Relaxed point defects in LiGa2Rh3 (P-3m1)

Each is one defect in a periodic cell, named by the atoms that it adds and removes. Nearby atoms may have rearranged, and its site needn't be the most stable one. Unless it was free, the lattice is the bulk crystal's, which may come from another functional.

One Li vacancy (Ga24Li11Rh36), relaxed in r2SCAN:
71
Lattice="8.3825 0 -5.1393 -4.1912 7.2594 -5.1393 4.1912 7.2594 5.1393" pbc="T T T"
Rh 4.191 7.259 -7.747
Ga 4.189 4.848 -6.754
Ga 2.103 8.467 -6.754
Ga 6.281 8.464 -6.754
Rh 2.088 6.048 -6.051
Rh 6.292 6.044 -6.051
Rh 4.194 9.686 -6.051
Li 4.191 7.259 -5.16
Li 2.096 3.63 -5.139
Li 6.293 3.622 -5.137
Li -0.009 7.258 -5.137
Li 6.29 10.898 -5.137
Rh 6.324 1.19 -4.243
Rh 0.002 4.834 -4.219
Rh 4.194 4.836 -4.229
Rh 8.386 4.844 -4.219
Rh -2.132 8.448 -4.243
Rh 2.091 8.468 -4.229
Rh 6.288 8.474 -4.229
Rh 4.186 12.1 -4.219
Rh 8.382 12.141 -4.243
Ga 4.223 2.407 -3.543
Ga 8.383 2.422 -3.526
Ga -2.094 6.047 -3.526
Ga 2.098 6.048 -3.53
Ga 6.287 6.052 -3.53
Ga -0.027 9.658 -3.543
Ga 4.189 9.678 -3.53
Ga 8.377 9.713 -3.543
Ga 6.284 13.309 -3.526
Rh 4.191 0 -2.57
Rh -2.096 3.63 -2.57
Rh 2.105 3.623 -2.574
Rh 6.297 3.635 -2.565
Rh -0.001 7.248 -2.565
Rh 4.191 7.259 -2.57
Rh 8.383 7.271 -2.574
Rh 2.085 10.884 -2.574
Rh 6.277 10.896 -2.565
Ga 2.098 1.21 -1.613
Ga 0.005 4.805 -1.596
Ga 4.194 4.841 -1.609
Ga 8.41 4.861 -1.596
Ga 2.095 8.467 -1.609
Ga 6.285 8.471 -1.609
Ga 10.476 8.471 -1.613
Ga -0.001 12.096 -1.613
Ga 4.159 12.112 -1.596
Rh 0.001 2.378 -0.897
Rh 4.197 2.419 -0.92
Rh 2.094 6.045 -0.91
Rh 6.291 6.05 -0.91
Rh 10.514 6.071 -0.897
Rh -0.004 9.675 -0.92
Rh 4.188 9.683 -0.91
Rh 8.381 9.684 -0.92
Rh 2.059 13.329 -0.897
Li 2.092 3.621 -0.002
Li 6.287 3.63 0
Li 0 7.259 0
Li 4.191 7.259 0.021
Li 8.392 7.261 -0.002
Li 2.09 10.896 -0.002
Rh 4.189 4.833 0.911
Rh 2.091 8.475 0.911
Rh 6.294 8.471 0.911
Ga 2.102 6.055 1.614
Ga 6.279 6.052 1.614
Ga 4.193 9.671 1.614
Rh 2.096 3.63 2.57
Rh 4.191 7.259 2.608
